Relaxed structures from a DFT study of an O vacancy near the interface of amorphous HfO2 on amorphous InGaZn4O7

They can include metastable forms and reference structures, such as a clean host or a free molecule. Learned potentials proposed many of the starting structures, and made any amorphous part.

A reaction's end (Ga11HHf40In11O156Zn44, charge +1), relaxed in r2SCAN:
263
Lattice="11 0 0 0 11 0 0 0 26.5684" pbc="T T T"
O 4.347 8.624 0.144
In 2.456 2.63 0.568
O 10.943 7.135 0.589
O 2.909 6.5 0.657
O 6.759 8.99 0.901
O 9.703 9.585 0.928
Zn 0.16 10.885 0.899
Zn 7.338 7.108 1.135
Zn 5.868 1.725 1.332
O 1.491 4.337 1.316
O 6.156 5.545 1.325
Zn 2.789 8.377 1.44
O 1.774 9.976 1.518
In 7.951 10.527 1.633
O 5.084 10.941 1.573
H 10.426 1.454 1.791
Zn 4.42 6.072 1.952
Zn 10.18 7.994 2.19
Zn 3.264 10.979 2.252
O 5.348 3.201 2.44
O 7.701 1.401 2.498
O 2.558 1.822 2.484
Zn 5.521 9.12 2.53
O 8.887 4.073 2.628
Ga 9.266 2.309 2.692
Zn 6.894 4.309 2.673
O 8.454 7.242 2.767
O 4.188 7.823 2.866
Zn 1.531 5.118 3.074
O 3.502 5.406 3.581
O 0.184 6.426 3.624
O 7.045 9.887 3.583
Zn 1.051 1.904 3.733
In 3.806 3.226 3.771
O 10.3 9.108 3.92
In 9.067 5.677 4.074
O 4.006 10.607 4.066
Zn 5.844 0.253 4.339
O 10.149 1.842 4.337
O 1.79 3.564 4.413
Zn 8.243 8.674 4.48
O 7.101 4.857 4.571
Ga 3.625 7.018 4.62
O 2.213 8.344 4.583
Zn 10.253 10.889 4.708
Ga 0.446 7.875 4.755
O 5.101 2.078 5.009
O 1.312 0.287 5.091
Ga 2.767 10.005 5.207
Zn 6.477 3.336 5.505
O 8.304 7.154 5.653
O 5.094 7.38 5.672
O 10.081 4.934 5.814
Zn 1.082 4.725 5.866
Zn 9.65 3.035 6.061
Zn 6.551 6.124 6.061
O 8.967 10.371 6.063
O 2.447 6.097 6.227
O 6.067 10.839 6.345
Ga 1.236 1.336 6.65
O 7.88 2.373 6.641
O 0.129 7.888 6.563
Zn 4.734 1.286 6.741
Zn 5.418 8.975 6.718
Ga 7.755 0.472 6.908
O 0.524 2.995 6.873
O 5.393 4.495 6.856
O 3.343 9.458 6.905
In 9.492 6.553 7.312
O 2.911 1.108 7.379
Zn 10.271 9.545 7.367
Zn 3.75 5.295 7.476
Zn 2.033 7.665 7.547
O 0.106 0.323 7.692
O 7.659 5.513 7.965
O 6.386 8.344 8.329
In 6.584 3.678 8.447
O 5.279 2.014 8.477
Ga 2.712 10.453 8.473
O 7.74 0.271 8.725
Zn 0.691 3.88 8.687
O 10.722 5.554 8.705
O 9.436 8.387 8.737
O 3.521 6.901 8.829
O 1.457 9.114 8.8
O 2.654 4.149 8.862
Zn 3.362 2.358 9.198
Ga 0.271 0.929 9.438
Zn 4.676 8.358 9.437
Zn 5.787 0.547 9.616
In 6.782 6.477 9.595
O 4.236 10.252 9.596
O 2.081 0.784 9.811
O 10.728 2.61 9.799
In 7.751 9.354 9.789
O 5.385 4.904 10.02
In 10.976 8.951 10.315
Zn 8.309 1.355 10.421
O 7.396 3.119 10.406
In 3.321 5.519 10.445
Ga 10.326 5.912 10.443
O 10.13 10.896 10.385
O 6.095 8.012 10.843
O 8.475 6.128 10.859
O 4.112 2.106 11.027
O 0.59 7.107 11.034
O 6.946 10.992 11.088
Zn 5.606 3.362 11.38
O 8.984 8.877 11.493
In 3.359 10.995 11.53
Zn 8.449 4.278 11.626
O 10.448 4.556 11.711
Zn 10.798 2.632 11.765
O 1.609 9.802 11.904
O 2.321 4.602 12.07
O 3.745 6.915 12.066
Zn 2.094 7.961 12.153
O 9.109 1.61 12.294
Zn 9.445 10.636 12.259
Zn 2.771 2.672 12.39
Zn 8.336 7.393 12.529
Ga 5.2 7.965 12.56
O 4.749 9.757 12.58
Zn 6.414 10.797 12.947
O 1.043 1.819 12.965
Zn 0.579 5.455 13.063
O 5.159 4.03 13.172
O 6.585 7.052 13.403
O 3.735 0.956 13.456
O 8.191 4.114 13.546
Zn 3.487 5.117 13.636
Zn 1.063 10.876 13.689
O 6.551 1.632 13.783
O 1.413 7.123 13.752
Ga 8.285 2.281 13.861
O 9.574 6.668 13.863
O 10.231 9.979 13.896
Zn 6.499 5.117 13.956
Zn 10.764 8.123 14.334
O 7.195 9.61 14.302
O 2.966 3.217 14.382
O 10.941 4.266 14.62
Zn 4.101 10.277 14.593
Hf 4.818 2.257 14.691
O 4.548 8.219 14.709
O 2.2 9.745 14.87
Hf 1.152 2.698 14.981
O 9.32 1.532 15.187
Hf 9.281 5.257 15.314
Hf 2.604 7.726 15.388
Hf 8.778 10.325 15.41
O 3.107 5.767 15.464
Hf 6.54 7.87 15.524
O 0.985 0.874 15.632
O 7.262 5.91 15.599
O 4.777 0.696 16.02
O 5.09 3.778 16.067
O 0.668 7.928 16.143
O 8.49 8.349 16.136
O 8.18 3.768 16.212
O 7.556 0.457 16.584
O 10.284 9.981 16.67
O 1.848 3.324 16.803
Hf 1.339 10.258 16.867
O 5.381 6.566 17.023
O 5.897 9.106 17.032
O 9.8 6.01 17.089
Hf 8.738 2.09 17.212
Hf 3.379 4.67 17.169
O 2.94 8.762 17.155
Hf 6.597 4.734 17.367
Hf 10.148 7.993 17.492
Hf 5.839 0.077 17.676
O 1.95 0.67 18.111
O 10.236 3.511 18.067
Hf 4.489 7.933 18.185
O 10.129 1.017 18.301
O 7.251 2.872 18.332
O 2.983 6.256 18.416
Hf 0.904 2.287 18.479
O 4.892 4.296 18.526
O 0.468 9.277 18.642
O 7.691 5.848 18.748
O 8.809 8.659 18.967
O 4.696 9.896 18.98
O 7.454 0.271 19.056
O 5.098 1.505 19.227
O 2.295 3.809 19.204
Hf 9.576 5.12 19.177
O 0.188 6.695 19.256
Hf 9.311 10.631 19.6
O 5.601 7.426 19.867
Hf 4.168 3.256 20.106
Hf 1.792 5.639 20.139
Hf 7.188 2.012 20.302
Hf 7.648 7.666 20.289
O 8.632 3.639 20.418
Hf 1.077 8.825 20.443
O 0.565 1.971 20.462
Hf 4.355 10.996 20.579
O 2.397 10.326 20.682
O 10.907 4.655 20.785
O 2.653 7.516 20.805
O 8.947 1.15 20.892
O 8.918 6.371 20.992
O 5.9 3.443 21.117
O 10.84 10.359 21.055
O 3.312 1.7 21.158
O 3.445 4.854 21.316
O 8.331 9.538 21.327
O 6.152 0.554 21.471
Hf 10.018 2.771 21.573
Hf 4.677 7.389 21.722
Hf 1.532 0.807 21.847
O 4.754 9.449 21.884
O 10.948 7.906 22.036
O 6.726 7.96 22.183
O 1.337 5.811 22.415
Hf 10.145 5.904 22.522
O 1.455 2.979 22.749
O 5.709 5.903 22.692
Hf 6.658 10.016 22.669
O 7.818 2.554 22.79
Hf 9.95 9.885 22.914
Hf 6.464 4.077 22.988
O 10.79 1.072 23.061
O 1.358 9.692 23.051
Hf 2.696 4.398 23.223
O 10.188 3.934 23.259
O 3.6 7.468 23.429
Hf 1.556 7.636 23.441
O 4.556 3.434 23.545
O 8.21 5.471 23.542
O 8.289 10.865 23.64
O 2.586 0.793 23.655
O 8.878 8.259 23.805
Hf 7.082 7.107 24.142
O 5.736 0.62 24.239
O 10.95 6.779 24.512
O 6.099 8.947 24.524
Hf 7.728 1.516 24.645
Hf 4.103 1.737 24.62
Hf 0.322 2.53 24.565
O 2.401 5.741 24.811
O 10.698 9.834 24.93
Zn 8.975 4.214 24.978
Hf 1.794 10.427 24.98
O 2.318 3.101 25.089
O 6.972 3.517 25.063
O 9.446 2.123 25.302
O 5.568 6.142 25.296
O 2.085 8.449 25.287
Hf 3.873 7.171 25.475
O 10.837 4.235 25.717
Hf 9.845 8.134 25.68
O 3.637 0.042 25.798
O 8.18 7.037 25.945
O 0.998 1.073 26.105
Hf 5.514 10.165 26.107
Zn 5.742 4.394 26.314
O 4.563 2.665 26.449
Hf 1.043 5.66 26.381
O 7.091 0.59 26.459

A reaction's end (Ga11HHf40In11O156Zn44, charge +1), relaxed in r2SCAN:
263
Lattice="11 0 0 0 11 0 0 0 26.5684" pbc="T T T"
O 4.383 8.641 0.168
O 10.961 7.065 0.563
O 2.988 6.519 0.727
O 6.8 8.999 0.887
O 9.779 9.517 0.856
In 3.147 3.038 0.979
Zn 7.353 7.11 1.115
O 6.191 5.524 1.327
Zn 5.966 1.763 1.37
Zn 0.161 10.936 1.445
O 5.114 -0.001 1.513
O 1.604 4.385 1.466
Zn 2.867 8.391 1.515
O 1.852 9.994 1.516
In 8.052 10.527 1.585
Zn 4.47 6.044 2.04
Zn 10.187 7.936 2.164
Zn 3.313 0.036 2.259
O 7.662 1.459 2.398
O 5.036 3.295 2.377
Zn 5.568 9.15 2.488
O 2.643 1.845 2.612
O 8.826 4.006 2.649
Ga 9.335 2.237 2.658
Zn 6.824 4.228 2.659
O 8.452 7.225 2.755
O 4.272 7.819 2.91
Zn 1.52 5.161 3.214
Zn 0.919 1.93 3.54
O 7.104 9.924 3.544
O 0.139 6.449 3.63
O 3.496 5.421 3.686
O 10.294 9.118 3.889
In 3.742 3.233 4.021
In 9.02 5.637 4.057
O 4.054 10.558 4.056
Zn 5.872 0.214 4.359
O 10.045 1.871 4.439
Zn 8.25 8.652 4.434
O 1.691 3.541 4.468
O 7.017 4.852 4.529
Ga 3.635 7.059 4.646
O 2.206 8.35 4.57
Zn 10.231 10.914 4.659
Ga 0.427 7.897 4.755
O 5.153 2.06 5.022
O 1.311 0.301 5.054
Ga 2.754 10.032 5.181
Zn 6.51 3.34 5.541
O 8.266 7.145 5.63
O 5.065 7.377 5.747
O 10.027 4.945 5.827
Zn 1.023 4.724 5.932
Zn 9.628 3.033 6.063
Zn 6.526 6.119 6.065
O 8.969 10.394 6.059
O 2.387 6.096 6.284
O 6.077 10.836 6.358
Ga 1.219 1.361 6.594
O 0.099 7.903 6.557
O 7.845 2.4 6.721
Zn 5.4 8.991 6.746
Zn 4.738 1.264 6.76
Ga 7.764 0.483 6.919
O 0.49 3 6.924
O 5.354 4.476 6.851
O 3.333 9.496 6.885
In 9.461 6.564 7.301
Zn 10.253 9.56 7.347
O 2.897 1.147 7.355
Zn 3.73 5.305 7.49
Zn 2 7.653 7.565
O 0.147 0.306 7.677
O 7.618 5.527 7.954
In 6.576 3.671 8.444
O 6.377 8.358 8.35
Ga 2.686 10.473 8.445
O 5.263 2.012 8.492
O 7.742 0.275 8.734
Zn 0.663 3.888 8.716
O 10.688 5.565 8.711
O 9.427 8.395 8.727
O 3.518 6.904 8.848
O 1.474 9.099 8.812
O 2.627 4.155 8.883
Zn 3.342 2.363 9.188
Ga 0.257 0.937 9.413
Zn 4.654 8.373 9.446
Zn 5.777 0.544 9.618
In 6.75 6.477 9.599
O 4.217 10.266 9.581
O 2.065 0.789 9.799
O 10.69 2.603 9.808
In 7.746 9.354 9.784
O 5.363 4.899 10.021
In 10.971 8.948 10.297
Zn 8.3 1.368 10.41
O 7.383 3.127 10.413
Ga 10.298 5.923 10.449
O 10.13 10.887 10.369
In 3.302 5.517 10.451
O 8.445 6.132 10.866
O 6.064 8.006 10.855
O 4.086 2.11 11.029
O 0.569 7.11 11.048
O 6.936 10.991 11.085
Zn 5.588 3.359 11.37
In 3.339 0 11.512
O 8.965 8.87 11.489
Zn 8.43 4.284 11.637
O 10.428 4.564 11.717
Zn 10.788 2.638 11.765
O 1.597 9.809 11.913
O 2.296 4.601 12.079
O 3.719 6.896 12.098
Zn 2.076 7.967 12.166
Zn 9.432 10.637 12.229
O 9.099 1.611 12.284
Zn 2.759 2.677 12.398
Zn 8.305 7.395 12.537
Ga 5.175 7.959 12.561
O 4.715 9.75 12.578
Zn 6.384 10.788 12.928
O 1.029 1.841 12.979
Zn 0.571 5.459 13.063
O 5.149 4.022 13.165
O 6.55 7.038 13.416
O 3.721 0.958 13.45
O 8.187 4.118 13.564
Zn 3.493 5.141 13.609
Zn 1.048 10.886 13.683
O 6.545 1.622 13.772
Ga 8.275 2.283 13.845
O 1.385 7.136 13.769
O 9.544 6.678 13.882
O 10.209 9.993 13.873
Zn 6.486 5.098 13.976
Zn 10.74 8.141 14.315
O 7.153 9.597 14.282
O 2.965 3.224 14.407
O 10.939 4.289 14.641
Zn 4.077 10.276 14.589
Hf 4.814 2.245 14.677
O 4.51 8.225 14.727
O 2.178 9.75 14.884
Hf 1.148 2.716 14.991
O 9.299 1.537 15.18
Hf 9.282 5.274 15.343
O 3.108 5.777 15.433
Hf 2.568 7.734 15.411
Hf 8.733 10.346 15.36
Hf 6.499 7.855 15.52
O 0.97 0.884 15.614
O 7.259 5.907 15.615
O 4.762 0.697 16.02
O 5.119 3.78 16.04
O 8.456 8.362 16.114
O 8.2 3.778 16.244
O 0.629 7.963 16.151
O 7.527 0.469 16.554
O 10.231 10.024 16.62
O 1.84 3.332 16.83
Hf 1.293 10.289 16.86
O 5.365 6.556 17.024
O 5.862 9.099 17.015
Hf 3.398 4.651 17.11
O 9.803 6.036 17.137
Hf 8.731 2.074 17.214
O 2.883 8.771 17.196
Hf 6.595 4.718 17.374
Hf 10.071 8.047 17.448
Hf 5.833 0.062 17.664
O 1.928 0.697 18.096
O 10.249 3.521 18.075
Hf 4.452 7.92 18.188
O 10.136 1.041 18.318
O 7.239 2.851 18.334
O 2.965 6.216 18.334
Hf 0.906 2.311 18.525
O 4.881 4.253 18.508
O 0.298 9.398 18.644
O 7.673 5.823 18.772
O 8.739 8.649 18.934
O 7.477 0.263 19.021
O 4.722 9.867 18.982
O 5.073 1.481 19.228
Hf 9.559 5.094 19.204
O 2.304 3.776 19.269
O 0.29 6.838 19.351
Hf 9.348 10.599 19.564
O 5.6 7.389 19.839
Hf 4.179 3.221 20.098
Hf 1.84 5.658 20.102
Hf 7.198 1.966 20.301
Hf 7.637 7.631 20.271
O 8.634 3.614 20.399
Hf 1.045 8.746 20.355
O 0.618 1.994 20.541
O 2.732 7.567 20.642
O 2.373 10.294 20.561
Hf 4.333 10.953 20.569
O 10.934 4.657 20.759
O 8.963 1.094 20.874
O 8.968 6.38 20.962
O 5.901 3.391 21.125
O 10.864 10.33 21.071
O 3.32 1.653 21.23
O 3.599 5.029 21.185
O 8.317 9.493 21.304
O 6.147 0.499 21.448
Hf 9.998 2.713 21.605
Hf 4.666 7.353 21.669
Hf 1.547 0.69 21.834
O 4.688 9.416 21.912
O 10.942 7.981 22.054
O 6.69 7.938 22.152
O 1.402 5.926 22.334
Hf 10.226 5.873 22.481
O 7.882 2.517 22.722
O 5.704 5.855 22.684
Hf 6.596 9.989 22.686
Hf 9.836 9.817 22.829
O 10.859 1.2 22.988
Hf 6.56 4.056 22.964
O 1.679 9.709 23.026
O 1.832 3.329 23.123
O 10.314 3.929 23.232
Hf 3.053 4.776 23.172
O 3.528 7.177 23.383
Hf 1.514 7.708 23.446
O 8.248 5.45 23.463
O 4.658 3.478 23.641
O 8.258 10.843 23.601
O 2.339 0.963 23.782
O 8.818 8.226 23.781
Hf 7.091 7.068 24.104
O 5.707 0.63 24.257
O 10.964 6.721 24.457
O 6.047 8.899 24.505
Hf 7.763 1.5 24.644
Hf 0.573 2.568 24.577
Hf 4.009 1.798 24.656
O 10.772 9.617 24.69
Zn 9.111 4.164 24.92
O 7.155 3.542 25.013
O 2.516 5.579 24.991
Hf 1.81 10.378 25.004
O 9.544 2.06 25.174
O 5.586 6.141 25.286
O 2.138 8.389 25.285
Hf 3.889 7.169 25.527
O 3.631 0.003 25.733
O 2.382 2.729 25.665
O 10.924 4.178 25.747
Hf 9.863 8.062 25.655
H 10.6 0.689 25.8
O 8.19 6.977 25.915
O 0.555 0.756 26.015
Hf 5.541 10.19 26.079
Zn 5.946 4.442 26.247
O 7.222 0.49 26.38
O 4.918 2.667 26.393
Hf 1.113 5.574 26.481

A reaction's end (Ga11HHf40In11O156Zn44, charge +1), relaxed in r2SCAN:
263
Lattice="11 0 0 0 11 0 0 0 26.5684" pbc="T T T"
O 4.381 8.609 0.159
O 10.95 7.118 0.551
O 2.942 6.476 0.67
In 1.516 2.515 0.809
Zn 0.264 10.456 0.849
O 6.77 8.977 0.908
O 9.676 9.457 0.867
Zn 7.325 7.104 1.109
O 6.161 5.541 1.309
Zn 5.907 1.78 1.381
O 1.304 4.454 1.483
Zn 2.891 8.337 1.495
O 5.129 10.982 1.529
In 7.983 10.519 1.584
O 1.856 9.899 1.668
H 10.626 1.984 1.773
Zn 4.428 6.023 1.972
Zn 3.315 0.058 2.216
Zn 10.152 7.875 2.186
O 7.821 1.463 2.298
O 2.457 1.82 2.537
O 5.351 3.214 2.541
Zn 5.551 9.148 2.505
Ga 9.304 2.443 2.666
O 8.841 4.179 2.672
Zn 6.861 4.37 2.717
O 8.396 7.267 2.788
O 4.271 7.804 2.902
Zn 1.487 5.2 3.217
O 3.465 5.434 3.612
O 0.111 6.509 3.643
O 7.057 9.98 3.569
In 3.744 3.234 3.761
Zn 1.024 1.91 3.878
O 10.264 9.164 3.888
O 3.988 10.614 4.048
In 9.012 5.731 4.137
O 10.088 1.868 4.336
Zn 5.8 0.251 4.385
O 1.769 3.589 4.487
Zn 8.213 8.709 4.457
O 7.057 4.896 4.627
Ga 3.638 7.051 4.625
O 2.204 8.355 4.582
Zn 10.175 10.925 4.695
Ga 0.414 7.959 4.759
O 5.038 2.077 5.034
O 1.271 0.288 5.14
Ga 2.747 10.026 5.196
Zn 6.389 3.364 5.505
O 8.276 7.212 5.673
O 5.06 7.392 5.735
O 10.051 4.963 5.848
Zn 1.047 4.737 5.949
Zn 9.59 3.067 6.085
Zn 6.526 6.151 6.122
O 8.929 10.412 6.079
O 2.395 6.117 6.275
O 6.031 10.852 6.376
O 0.095 7.942 6.564
Ga 1.193 1.339 6.699
O 7.823 2.406 6.659
Zn 4.692 1.304 6.769
Zn 5.38 8.998 6.762
Ga 7.715 0.504 6.928
O 0.458 2.993 6.901
O 5.348 4.503 6.884
O 3.314 9.498 6.903
In 9.466 6.593 7.333
O 2.873 1.137 7.419
Zn 10.219 9.574 7.374
Zn 3.716 5.314 7.492
Zn 2.002 7.679 7.558
O 0.079 0.319 7.737
O 7.621 5.546 7.966
In 6.564 3.688 8.447
O 6.362 8.36 8.359
O 5.256 2.026 8.495
Ga 2.683 10.464 8.488
O 7.722 0.288 8.741
Zn 0.646 3.887 8.717
O 10.687 5.569 8.719
O 9.412 8.401 8.747
O 1.454 9.109 8.827
O 2.608 4.156 8.875
O 3.501 6.914 8.851
Zn 3.333 2.373 9.211
Ga 0.245 0.934 9.476
Zn 4.647 8.369 9.468
Zn 5.76 0.562 9.633
In 6.746 6.484 9.618
O 4.212 10.264 9.604
O 2.051 0.788 9.84
O 10.682 2.612 9.818
In 7.725 9.364 9.803
O 5.352 4.909 10.025
In 10.958 8.952 10.325
Zn 8.285 1.374 10.422
O 7.376 3.137 10.407
In 3.288 5.524 10.45
O 10.102 10.886 10.399
Ga 10.294 5.924 10.459
O 8.443 6.134 10.872
O 6.059 8.013 10.87
O 4.092 2.11 11.031
O 6.923 -0.001 11.094
O 0.565 7.109 11.052
Zn 5.584 3.369 11.373
O 8.951 8.87 11.501
In 3.33 10.997 11.535
Zn 8.421 4.287 11.642
O 10.421 4.567 11.723
Zn 10.771 2.647 11.784
O 1.584 9.8 11.914
O 2.289 4.6 12.069
O 3.717 6.899 12.096
Zn 2.075 7.964 12.171
O 9.085 1.617 12.291
Zn 9.405 10.639 12.253
Zn 2.752 2.678 12.393
Zn 8.302 7.396 12.549
Ga 5.167 7.962 12.588
O 4.714 9.755 12.586
Zn 6.381 10.793 12.942
O 1.023 1.833 12.969
Zn 0.562 5.463 13.07
O 5.142 4.026 13.163
O 6.551 7.031 13.419
O 3.708 0.959 13.451
O 8.178 4.118 13.562
Zn 3.484 5.14 13.604
Zn 1.042 10.881 13.689
O 6.537 1.627 13.775
O 1.387 7.131 13.77
Ga 8.268 2.286 13.86
O 9.552 6.672 13.877
O 10.21 9.985 13.876
Zn 6.479 5.095 13.982
Zn 10.743 8.135 14.324
O 7.165 9.593 14.276
O 2.954 3.226 14.393
O 10.932 4.279 14.632
Zn 4.077 10.277 14.598
Hf 4.804 2.25 14.674
O 4.518 8.217 14.71
O 2.182 9.742 14.876
Hf 1.14 2.708 14.983
O 9.31 1.533 15.176
Hf 9.281 5.269 15.34
O 3.107 5.772 15.427
Hf 2.575 7.729 15.411
Hf 8.74 10.335 15.367
Hf 6.507 7.85 15.524
O 0.976 0.875 15.606
O 7.263 5.903 15.614
O 4.757 0.696 16.011
O 5.107 3.78 16.031
O 8.465 8.353 16.112
O 8.197 3.767 16.227
O 0.641 7.952 16.15
O 7.527 0.47 16.538
O 10.242 10.011 16.623
O 1.836 3.329 16.813
Hf 1.305 10.286 16.862
O 5.366 6.565 17.011
O 5.867 9.104 17.005
Hf 3.391 4.65 17.107
O 9.813 6.031 17.126
Hf 8.729 2.072 17.21
O 2.897 8.776 17.183
Hf 6.597 4.716 17.369
Hf 10.091 8.039 17.456
Hf 5.836 0.069 17.656
O 1.938 0.7 18.087
O 10.242 3.519 18.065
Hf 4.462 7.924 18.185
O 10.144 1.035 18.294
O 7.234 2.853 18.319
O 2.966 6.226 18.323
Hf 0.903 2.311 18.507
O 4.879 4.263 18.497
O 0.327 9.386 18.641
O 7.675 5.813 18.741
O 8.746 8.658 18.922
O 7.48 0.267 19.003
O 4.723 9.876 18.967
O 5.086 1.487 19.21
O 2.3 3.791 19.242
Hf 9.554 5.108 19.181
O 0.277 6.833 19.333
Hf 9.351 10.602 19.553
O 5.621 7.411 19.83
Hf 4.179 3.227 20.083
Hf 1.836 5.666 20.085
Hf 7.188 1.972 20.291
Hf 7.647 7.679 20.289
O 8.622 3.629 20.379
Hf 1.053 8.758 20.37
O 0.6 1.994 20.513
O 2.737 7.565 20.628
O 2.379 10.302 20.551
Hf 4.341 10.96 20.555
O 10.918 4.663 20.75
O 8.961 1.108 20.844
O 8.961 6.393 20.94
O 10.86 10.332 21.049
O 5.89 3.393 21.114
O 3.314 1.66 21.175
O 3.583 5.014 21.191
O 8.34 9.507 21.298
O 6.15 0.506 21.432
Hf 9.976 2.73 21.565
Hf 4.677 7.359 21.662
Hf 1.559 0.714 21.803
O 4.689 9.429 21.896
O 10.935 7.969 22.07
O 6.692 7.974 22.162
O 1.394 5.928 22.313
Hf 10.21 5.879 22.454
O 7.872 2.521 22.691
O 5.746 5.866 22.651
Hf 6.577 10.027 22.711
Hf 9.868 9.855 22.839
O 1.739 3.276 22.947
O 10.831 1.139 22.951
Hf 6.545 4.048 22.966
O 1.614 9.706 22.981
Hf 2.971 4.694 23.141
O 10.303 3.917 23.218
O 8.276 5.467 23.447
O 3.557 7.246 23.36
Hf 1.529 7.691 23.451
O 4.624 3.472 23.623
O 8.269 10.861 23.58
O 2.346 1.003 23.757
O 8.825 8.246 23.78
Hf 7.084 7.054 24.084
O 5.716 0.587 24.232
Hf 0.531 2.5 24.448
O 10.96 6.705 24.486
O 6.031 8.873 24.514
Hf 7.768 1.499 24.656
Hf 4.07 1.864 24.818
O 10.773 9.672 24.766
Zn 9.125 4.136 24.908
O 2.451 5.671 24.876
Hf 1.839 10.43 24.932
O 7.17 3.56 24.983
O 9.554 2.077 25.125
O 5.578 6.105 25.256
O 2.161 8.432 25.261
Hf 3.9 7.162 25.479
O 2.38 2.894 25.551
Hf 9.823 8.058 25.617
O 3.641 0.003 25.741
O 10.978 4.099 25.755
O 8.166 6.972 25.911
Hf 5.541 10.17 26.063
O 0.837 0.836 26.161
O 7.245 0.415 26.341
Zn 5.887 4.391 26.261
O 5.06 2.602 26.368
Hf 1.086 5.639 26.41
